Relaxed structures: amorphous Hf85La15 oxynitride with 19% N

A learned potential made each cell by melting and quenching, and DFT then relaxed it at 0 K.

A cell of the glass, with its volume free (Hf30La6N12O51), relaxed in r2SCAN+rVV10:
99
Lattice="11.0655 0 0 0 11.0655 0 0 0 11.0655" pbc="T T T"
Hf 1.027 4.301 0.002
N 4.149 0.963 0.104
Hf 4.496 5.133 0.165
O 8.789 8.819 0.189
O 5.789 6.663 0.347
O 10.33 3.607 0.381
N 9.64 0.376 0.496
O 2.756 3.202 0.567
O 3.586 8.398 0.599
O 6.286 9.374 0.713
O 6.868 0.773 0.834
O 0.653 8.109 0.791
Hf 5.837 2.44 1.207
N 2.125 5.703 1.347
Hf 0.347 10.548 1.424
O 2.396 10.653 1.441
O 7.712 3.171 1.473
La 7.793 5.441 1.535
O 9.953 6.282 1.483
Hf 8.169 10.326 1.527
Hf 9.578 2.129 1.583
Hf 2.818 1.531 1.796
N 0.61 1.526 2.01
O 4.882 4.385 2.02
Hf 5.14 8.3 2.078
O 9.968 9.452 2.54
Hf 0.504 6.887 2.577
O 4.606 1.853 2.71
O 8.759 0.718 2.922
N 6.749 7.17 2.958
Hf 3.022 4.894 3.076
O 4.047 6.737 3.3
O 7.151 9.736 3.281
O 2.397 2.937 3.497
N 1.515 8.459 3.472
O 9.839 3.118 3.602
O 4.441 9.297 3.597
O 6.862 2.024 3.924
Hf 0.549 2.212 4.011
O 1.25 5.471 3.957
O 7.07 4.715 4.131
N 10.108 7.229 4.247
Hf 8.208 8.096 4.168
O 0.356 0.163 4.27
Hf 10.997 9.233 4.367
Hf 7.541 0.21 4.503
Hf 5.743 6.205 4.526
Hf 5.106 2.712 4.629
Hf 3.147 8.276 4.721
O 4.264 4.604 4.841
Hf 8.226 3.361 4.975
O 9.051 9.873 5.148
O 4.297 1.237 5.446
O 7.184 7.294 5.649
Hf 0.05 5.836 5.702
O 8.675 1.47 5.821
O 4.495 7.166 5.911
N 0.529 1.929 6.122
O 9.441 4.546 6.113
Hf 10.34 0.358 6.242
O 6.451 3.051 6.217
O 1.689 7.164 6.23
O 3.237 9.589 6.223
O 6.772 10.844 6.366
O 0.408 9.708 6.485
La 2.617 0.704 6.692
O 1.133 4.601 6.834
La 5.39 9.144 7.17
La 3.321 5.384 7.262
O 10.353 6.862 7.266
La 8.034 6.12 7.704
Hf 0.728 8.213 7.736
Hf 7.698 0.907 7.834
O 5.781 5.269 7.813
O 3.925 3.101 7.914
La 10.655 3.171 7.984
N 9.849 0.709 8.174
Hf 5.989 3.386 8.286
O 7.999 2.952 8.362
O 6.714 7.831 8.434
O 5.826 1.279 8.686
O 2.662 0.635 8.985
O 2.14 8.468 9.19
O 10.37 8.612 9.15
N 7.661 10.449 9.313
O 1.469 3.217 9.442
O 4.638 9.714 9.442
Hf 3.368 2.372 9.741
Hf 9.746 10.471 9.733
O 3.235 5.728 9.785
O 0.525 6.011 10.046
N 8.303 6.374 10.159
Hf 7.043 7.985 10.331
Hf 5.9 11.035 10.256
N 5.344 3.502 10.427
Hf 2.865 10.27 10.469
O 0.777 10.479 10.511
Hf 10.046 7.231 10.719
Hf 2.207 7.228 10.837

A cell of the glass, with its volume free (Hf33La5N13O54), relaxed in r2SCAN+rVV10:
105
Lattice="11.22 0 0 0 11.22 0 0 0 11.22" pbc="T T T"
O 1.921 6.777 0.041
O 5.486 7.864 0.342
Hf 5.623 2.633 0.377
Hf 8.723 3.941 0.379
O 4.31 1.111 0.51
O 0.308 9.04 0.547
O 3.188 9.653 0.507
O 7.632 9.752 0.475
Hf 0.284 2.538 0.553
Hf 10.865 6.358 0.603
Hf 7.474 7.501 0.828
O 6.874 1.077 0.953
Hf 4.6 6.042 1.006
O 1.1 0.847 1.102
Hf 9.547 9.784 1.194
La 5.281 10.428 1.344
O 9.464 7.723 1.427
Hf 2.068 8.345 1.439
O 4.578 4.05 1.52
O 9.823 2.628 1.745
O 6.498 5.872 1.68
O 7.348 3.353 1.855
O 9.645 5.197 2.078
O 1.031 3.545 2.293
O 0.593 6.973 2.34
O 3.536 7.074 2.311
Hf 8.13 1.39 2.526
N 9.6 11.203 2.526
N 7.438 8.253 2.918
La 0.625 0.164 3.308
O 3.293 0.819 3.307
Hf 6.529 4.542 3.323
La 3.217 3.12 3.411
Hf 10.552 3.759 3.365
Hf 8.94 6.826 3.402
O 1.8 9.111 3.408
O 4.696 9.219 3.481
O 6.9 0.204 3.698
O 5.649 2.841 4.045
O 8.882 2.665 4.134
O 5.033 5.579 4.254
Hf 0.721 7.496 4.33
O 9.976 8.225 4.331
Hf 4.028 7.342 4.354
Hf 6.667 9.43 4.386
O 10.579 5.544 4.471
N 7.779 5.56 4.534
O 0.148 2.181 4.631
Hf 3.463 10.541 4.588
N 2.315 6.388 4.877
Hf 6.049 1.414 5.429
O 10.19 10.813 5.599
N 1.845 0.021 5.691
Hf 9.629 1.429 5.709
N 2.665 3.268 5.732
O 5.661 7.781 5.691
N 5.146 10.822 5.707
O 3.274 8.83 5.856
O 7.75 9.425 6.01
Hf 9.421 5.081 6.247
O 0.494 8.475 6.155
O 7.769 1.351 6.309
Hf 6.237 5.781 6.281
Hf 9.632 8.907 6.292
Hf 2.168 5.076 6.394
Hf 1.412 1.821 6.467
O 7.545 4.261 6.674
O 0.225 4.619 6.78
N 9.172 6.898 6.831
O 4.448 5.075 6.943
O 5.455 2.368 7.08
Hf 4.867 9.371 7.182
Hf 1.749 9.74 7.177
N 10.574 2.132 7.415
O 2.699 1.783 8.001
Hf 3.966 3.293 8.009
O 6.752 6.295 8.208
O 3.448 10.308 8.167
O 4.141 7.66 8.279
La 7.523 2.717 8.416
O 9.507 9.009 8.434
O 9.44 4.687 8.5
N 2.132 4.843 8.563
N 0.639 10.735 8.65
O 1.549 8.176 8.701
O 8.373 0.521 8.802
Hf 0.161 3.937 8.844
O 6.081 9.52 8.829
Hf 8.879 6.672 8.895
Hf 10.433 0.964 9.159
Hf 2.668 6.622 9.364
Hf 5.752 7.468 9.48
Hf 7.968 9.919 9.585
O 4.76 2.81 9.738
Hf 11.217 9.06 9.688
N 0.835 2.206 9.837
O 10.659 7.076 9.903
N 7.701 7.895 10.023
La 2.679 0.537 10.091
O 4.447 5.952 10.239
O 9.569 2.445 10.446
O 7.072 3.63 10.526
O 9.846 10.511 10.542
O 11.084 4.524 10.965
O 8.707 5.866 11.052

A cell of the glass, with its volume free (Hf31La6N12O53), relaxed in r2SCAN+rVV10:
102
Lattice="11.1859 0 0 0 11.1859 0 0 0 11.1859" pbc="T T T"
O 0.566 6.293 0.096
N 5.558 6.661 0.064
O 0.965 10.792 0.081
O 0.781 3.425 0.196
N 3.131 5.396 0.172
O 10.127 8.795 0.233
Hf 10.075 10.943 0.303
O 4.835 3.11 0.38
O 7.058 4.456 0.797
O 8.988 1.57 0.864
N 2.542 8.447 0.905
O 8.747 6.764 1.035
Hf 4.599 8.283 1.052
O 6.074 0.572 1.246
O 2.76 1.091 1.194
O 6.633 9.221 1.196
Hf 4.947 4.939 1.363
Hf 1.965 6.594 1.52
O 9.693 3.837 1.818
Hf 4.471 1.789 1.883
Hf 9.608 8.461 2.195
Hf 8.149 5.279 2.322
La 1.65 10.179 2.34
N 10.136 10.484 2.293
O 3.884 6.457 2.466
O 0.295 7.844 2.708
Hf 8.714 1.966 2.819
Hf 0.285 3.602 2.932
O 4.598 3.566 2.933
O 6.364 6.026 2.903
Hf 6.366 10.391 2.887
N 4.739 9.104 2.981
N 1.243 5.379 3.065
O 4.975 0.708 3.554
O 1.876 2.564 3.559
O 9.174 6.515 3.649
O 8.048 9.011 3.552
O 10.396 1.915 3.745
O 7.971 3.655 3.774
O 7.688 0.647 3.914
Hf 5.16 7.387 3.909
Hf 11.183 6.508 4.342
O 1.129 10.915 4.419
La 3.043 4.669 4.511
O 10.623 4.452 4.612
La 10.016 10.79 4.973
O 3.798 6.954 5.246
Hf 8.297 7.717 5.194
Hf 1.582 1.475 5.299
O 6.266 8.365 5.26
N 10.311 8.408 5.308
La 5.741 1.817 5.488
Hf 8.704 4.398 5.603
O 7.259 5.94 5.711
N 1.256 6.396 6.117
N 1.738 3.448 6.168
O 3.306 1.181 6.286
O 4.459 4.111 6.264
O 9.762 6.047 6.353
O 0.053 1.073 6.532
O 7.163 3.49 6.56
O 5.819 10.934 6.677
O 9.836 3.376 6.957
Hf 0.281 4.606 7.013
Hf 5.964 5.094 7.031
Hf 2.92 7.541 6.998
O 8.034 8.615 6.994
Hf 11.042 7.702 7.098
Hf 5.898 8.966 7.152
O 1.469 8.852 7.327
O 4.989 6.974 7.634
Hf 2.952 2.906 7.728
O 3.931 9.4 7.713
O 9.08 11.138 7.668
O 4.968 2.232 7.848
Hf 4.287 0.285 8.065
Hf 10.045 1.619 8.134
O 0.947 3.498 8.677
O 0.122 6.042 8.679
Hf 8.635 9.46 8.732
O 3.308 4.485 8.908
O 10.501 8.605 8.889
N 2.634 1.118 9.03
O 2.676 7.048 8.997
O 6.596 9.366 8.986
N 6.186 5.037 9.074
O 8.637 2.615 9.339
Hf 4.38 6.081 9.636
O 8.29 7.452 9.557
O 5.476 0.585 9.651
La 6.342 2.683 9.763
La 2.177 9.285 9.834
Hf 1.538 4.965 10.04
N 10.785 1.363 10.051
Hf 10.145 7.007 10.293
O 9.334 5.041 10.363
O 8.358 10.605 10.411
Hf 7.367 5.956 10.498
O 4.48 9.504 10.649
Hf 1.58 1.519 10.685
Hf 6.331 10.387 10.768
Hf 9.833 3.093 10.92

A cell of the glass, with its volume free (Hf32La5N13O52), relaxed in r2SCAN+rVV10:
102
Lattice="10.9447 0 0 0 10.9447 0 0 0 10.9447" pbc="T T T"
N 7.535 6.973 0.15
La 6.164 9.194 0.246
N 0.528 8.147 0.546
O 8.79 1.722 0.638
O 4.884 0.421 0.719
O 1.256 10.726 0.8
Hf 0.769 6.042 1.089
O 4.674 4.38 1.361
Hf 6.329 5.824 1.433
Hf 3.244 10.294 1.352
La 0.72 2.137 1.488
O 7.718 4.343 1.463
Hf 4.806 2.326 1.736
O 9.256 8.905 1.686
O 1.743 4.31 1.877
O 2.94 1.285 2.068
O 4.632 9.037 2.209
Hf 0.315 9.448 2.191
O 6.986 10.362 2.284
Hf 7.991 1.117 2.409
N 10.146 5.933 2.621
O 10.217 0.269 2.653
O 1.992 6.733 2.727
O 6.421 2.255 2.826
O 4.697 6.438 2.956
Hf 3.282 4.896 3.116
N 7.313 6.242 3.14
Hf 8.837 7.666 3.057
N 2.211 9.747 3.094
Hf 8.672 4.61 3.304
O 9.192 2.637 3.381
O 3.889 3.031 3.45
Hf 3.366 8.073 3.588
O 10.588 8.277 3.922
O 0.912 1.939 4.097
O 4.775 0.45 4.223
Hf 2.774 0.852 4.197
Hf 6.285 10.032 4.243
O 8.064 0.392 4.391
Hf 10.016 1.045 4.527
O 7.681 8.436 4.497
Hf 0.484 6.454 4.565
O 1.856 4.79 4.723
Hf 6.109 6.393 4.824
O 5.035 8.312 4.931
O 7.43 4.627 5.129
O 10.053 4.843 5.124
N 4.566 5.128 5.268
N 2.291 7.348 5.286
La 5.307 2.844 5.362
O 2.338 10.505 5.674
N 2.904 2.214 5.842
Hf 1.165 3.244 5.881
O 10.417 10.735 5.991
O 10.195 2.382 6.209
O 10.839 7.376 6.432
N 6.493 10.11 6.36
O 7.396 2.394 6.524
Hf 8.759 3.881 6.477
Hf 3.068 5.656 6.547
La 8.893 8.952 6.483
O 6.717 6.995 6.772
Hf 2.061 8.696 6.836
Hf 5.271 8.601 7.107
Hf 2.88 0.744 7.358
N 1.143 4.863 7.431
Hf 6.801 0.761 7.508
O 3.732 9.804 7.513
N 3.576 7.327 7.606
N 4.847 1.507 7.728
Hf 10.534 0.869 7.763
O 1.278 2.149 7.926
O 1.122 10.359 7.889
O 8.692 10.834 7.931
O 8.987 5.144 7.99
Hf 10.708 6.424 8.238
O 3.673 4.814 8.461
N 9.092 7.723 8.66
O 9.11 2.214 8.76
Hf 7.279 6.708 8.796
O 1.295 7.939 8.773
O 6.001 8.283 8.954
Hf 1.764 3.824 9.213
O 6.625 4.835 9.321
O 6.574 0.391 9.543
O 2.861 0.332 9.577
Hf 3.207 7.139 9.63
O 10.62 0.141 9.755
Hf 4.663 1.285 9.751
Hf 1.329 9.824 9.891
Hf 8.637 0.514 9.99
Hf 4.808 4.418 10.097
O 3.314 2.889 10.197
La 8.814 3.96 10.318
O 2.037 5.644 10.347
O 10.321 5.972 10.368
O 0.303 3.4 10.503
O 8.323 9.629 10.532
O 3.201 8.916 10.644
O 4.789 6.404 10.705
O 5.759 2.71 10.769
Hf 9.385 7.898 10.758

A cell of the glass, with its volume free (Hf31La6N12O53), relaxed in r2SCAN+rVV10:
102
Lattice="11.2235 0 0 0 11.2235 0 0 0 11.2235" pbc="T T T"
N 0.127 5.944 0.438
N 4.54 8.033 0.391
O 0.777 8.93 0.543
O 1.065 0.825 0.721
Hf 5.51 6.252 0.666
Hf 5.21 3.139 0.831
O 4.012 4.802 0.836
Hf 8.817 5.873 0.796
Hf 5.189 0.155 0.895
N 7.017 4.601 0.901
N 6.925 1.835 1.004
O 9.599 4.015 1.209
Hf 11.123 10.544 1.237
O 7.309 7.259 1.287
Hf 8.265 0.3 1.414
O 3.542 10.415 1.478
Hf 0.428 4.219 1.72
N 6.634 10.264 1.709
Hf 0.652 7.384 1.896
O 9.861 6.959 2.203
Hf 4.287 8.674 2.231
Hf 7.953 3.349 2.279
O 4.619 1.468 2.415
O 9.408 1.697 2.446
O 2.084 3.204 2.444
O 9.318 9.992 2.475
O 1.606 5.716 2.558
O 4.619 6.515 2.721
Hf 7.557 8.668 2.664
Hf 3.391 4.743 2.832
O 2.417 8.236 2.822
O 5.317 3.816 2.888
O 0.521 10.517 3.156
La 2.308 0.997 3.259
O 10.733 4.234 3.673
O 8.198 5.071 3.774
N 5.777 8.616 3.846
O 0.175 7.809 3.97
O 7.546 2.568 4.148
Hf 5.477 2.242 4.194
Hf 9.879 6.204 4.188
N 8.746 8.148 4.259
Hf 10.036 2.146 4.443
Hf 10.22 9.717 4.435
O 3.142 10.445 4.733
O 3.654 5.183 4.773
Hf 5.03 6.737 4.758
Hf 2.012 8.626 4.776
O 9.401 0.265 4.892
O 5.93 0.411 4.908
O 3.594 2.427 4.955
O 0.637 1.826 5.124
Hf 5.003 9.906 5.386
N 3.801 8.017 5.705
O 0.724 9.907 5.734
Hf 7.803 4.371 5.753
O 5.874 3.562 5.864
O 6.664 6.442 5.882
Hf 8.075 7.964 6.113
N 9.216 2.922 6.169
N 9.378 6.136 6.198
O 1.253 7.297 6.328
Hf 3.87 3.859 6.444
La 7.738 0.734 6.517
O 9.656 9.193 6.495
O 6.715 9.473 6.459
La 0.271 3.593 6.998
La 2.115 0.317 7.233
O 2.252 4.867 7.245
O 4.583 5.677 7.17
Hf 0.265 8.747 7.39
O 4.822 10.831 7.436
Hf 2.943 6.947 7.456
O 3.72 2.328 7.769
O 7.607 4.904 7.858
O 2.202 9.065 7.947
Hf 6.117 6.348 8.244
O 6.758 1.749 8.329
O 7.563 7.8 8.279
Hf 9.374 6.194 8.355
O 4.807 8.032 8.458
Hf 6.085 9.61 8.468
O 11.152 10.524 8.465
O 1.032 2.02 8.608
O 7.935 10.541 8.564
N 10.783 4.886 8.783
O 10.296 7.979 8.914
Hf 4.928 1.426 9.066
O 2.849 0.2 9.413
O 2.27 6.812 9.383
Hf 9.562 9.903 9.392
La 7.709 3.459 9.798
O 5.539 3.155 10.024
Hf 1.06 5.322 10.017
O 5.702 5.791 9.995
O 8.51 5.873 10.128
O 5.442 10.805 10.082
La 2.95 9.093 10.241
Hf 1.909 1.724 10.393
O 3.912 1.748 11.086
O 1.371 3.608 11.061
N 9.521 10.878 11.15

A cell of the glass, with its volume free (Hf31La6N12O53), relaxed in r2SCAN+rVV10:
102
Lattice="11.0561 0 0 0 11.0561 0 0 0 11.0561" pbc="T T T"
Hf 3.235 5.1 0.06
O 0.215 5.781 0.09
O 4.696 0.288 0.387
O 4.61 6.75 0.386
O 1.52 0.263 0.455
Hf 6.74 10.921 0.506
O 0.267 8.137 0.728
Hf 6.809 6.812 0.816
Hf 9.311 8.808 0.778
O 4.319 3.652 0.882
O 7.305 1.905 0.98
N 3.312 9.132 1.138
O 7.54 4.743 1.198
La 2.602 2.149 1.501
O 8.721 7.083 1.538
Hf 1.311 9.734 1.794
N 2.575 5.739 1.936
Hf 0.69 6.384 1.975
Hf 3.944 7.382 2.311
N 10.264 9.829 2.43
Hf 4.373 10.493 2.377
N 6.707 10.528 2.45
La 5.955 3.578 2.543
O 5.842 6.527 2.567
La 8.571 1.075 2.961
O 4.566 1.404 2.968
O 1.839 8.013 2.988
O 11.003 4.92 3.141
N 2.399 10.914 3.078
O 4.808 8.926 3.465
O 1.475 2.633 3.58
La 8.681 5.88 3.566
O 8.798 3.366 3.789
O 8.192 8.125 3.949
O 10.477 1.215 4.238
O 4.435 3.53 4.282
Hf 9.895 9.107 4.303
Hf 6.7 9.444 4.293
La 2.58 4.716 4.384
O 3.765 6.804 4.433
O 6.819 2.069 4.458
Hf 1.472 0.803 4.558
Hf 10.71 3.333 4.594
O 6.728 5.045 4.66
N 10.971 7.347 4.705
Hf 4.831 1.634 4.977
Hf 1.897 8.097 5.021
N 8.477 10.519 5.222
O 0.516 10.058 5.308
Hf 5.332 6.199 5.641
N 5.598 10.763 5.614
Hf 7.674 3.558 5.729
O 6.088 8.051 5.721
O 0.855 4.408 5.841
O 9.45 4.658 5.753
O 2.972 1.343 5.867
O 0.477 1.957 6.166
O 2.003 6.522 6.245
O 3.083 9.278 6.272
Hf 10.106 0.447 6.363
O 8.727 1.987 6.534
O 4.177 4.782 6.5
Hf 10.88 6.155 6.472
Hf 7.186 0.51 6.707
O 5.939 2.319 6.749
O 9.118 6.899 7
Hf 5.058 9.196 7.097
O 6.82 4.924 7.297
O 4.432 7.036 7.429
O 0.532 0.024 7.747
Hf 1.929 1.896 7.673
O 0.643 8.041 7.689
Hf 2.762 5.548 7.875
Hf 1.877 9.592 7.908
O 8.939 10.832 7.946
Hf 5.33 3.744 8.135
O 3.084 3.422 8.177
O 6.38 10.472 8.183
O 6.691 7.917 8.332
O 0.563 5.485 8.43
Hf 8.133 6.301 8.567
O 2.714 0.469 8.837
O 0.395 2.516 8.807
N 3.984 9.108 8.946
Hf 7.969 9.386 9.169
O 4.425 5.203 9.27
O 9.055 4.69 9.45
Hf 4.984 7.277 9.449
O 6.54 2.962 9.467
O 2.506 6.612 9.652
Hf 0.422 7.424 9.73
N 9.377 7.874 9.693
O 1.345 9.315 9.848
La 10.71 0.584 9.965
Hf 11.015 4.096 9.956
O 6.704 6.022 10.036
Hf 3.275 10.259 10.435
Hf 7.938 3.458 10.789
N 8.716 10.578 10.81
O 1.779 3.684 10.916
O 9.846 2.706 10.971
N 6.786 8.77 11.011
